FrRbCu2Te2 (Cm)

The starting structure is a guess, made by putting other elements into another crystal's structure, with its cell estimated from like compounds, by learned potentials and a fit to DFT's volumes.

r2SCAN: meta-GGA DFT (our DFT code), gave the structure
HSE06: hybrid DFT (our DFT code), relaxed for itself
PBEsol: plane-wave DFT (our DFT code), relaxed for itself
PET-MAD-S 1.6: machine-learned potential, relaxed for itself

Computing times, on virtual CPUs of a shared AMD EPYC server
Method | k-points | One run
r2SCAN (our DFT code) | 6×6×4 | 1.9 min on 1 CPU
r2SCAN (VASP) | 6×6×4 | not given
PBEsol (our DFT code) | 6×6×4 | 76 s on 1 CPU
MS-B86bl (VASP) | 6×6×4 | not given
r2SCAN+rVV10 (our DFT code) | 6×6×4 | 62 s on 1 CPU
HSE06 (our DFT code) | 6×6×4 | 78 s on 6 CPUs
PET-MAD-S 1.6 | n/a | under 1 s on 1 CPU
One run is the wall time to compute the 6-atom cell from scratch, at fixed geometry with those k-points, plus any analysis of its bands, orbitals and charges, which differs between methods.

Spin-orbit coupling is left out of the properties listed below, though the crystal holds Te.

The crystal is monoclinic, Cm (No. 8), with a = 14.495 Å, b = 4.380 Å, c = 6.780 Å, β = 103.3°. Its sites are Cu 2a (0.6832, 0, 0.772), 2a (0.1171, 0, 0.616); Rb 2a (0.8011, 0, 0.390); Te 2a (0.5299, 0, 0.479), 2a (0.2680, 0, 0.914); Fr 2a (0.9966, 0, 0.994).

Property | r2SCAN | HSE06 | PBEsol | PET-MAD-S 1.6
Band gap (eV) | 0.71 | 1.22 | 0.35 | n/a
Formation energy (eV/atom) | −0.697 | −0.730 | −0.538 | −0.704
Volume per atom (Å³) | 34.91 | 35.56 | 33.27 | 34.75
Bulk modulus (GPa) | n/a | n/a | 21 | 19
Harmonic-mean electron mass (m_e) | 0.229 | n/a | 0.167 | n/a
Harmonic-mean hole mass (m_e) | n/a | n/a | 0.40 | n/a
Shear modulus (GPa) | n/a | n/a | 9 | 9
Debye temperature from elasticity (K) | n/a | n/a | 129 | 133
Highest TO phonon at Γ (cm⁻¹) | n/a | n/a | 226 | 214

In r2SCAN the gap is nearly direct; the valence edge is mainly Te p and Cu d.

At 0 K, PBEsol finds no imaginary vibration at the zone centre.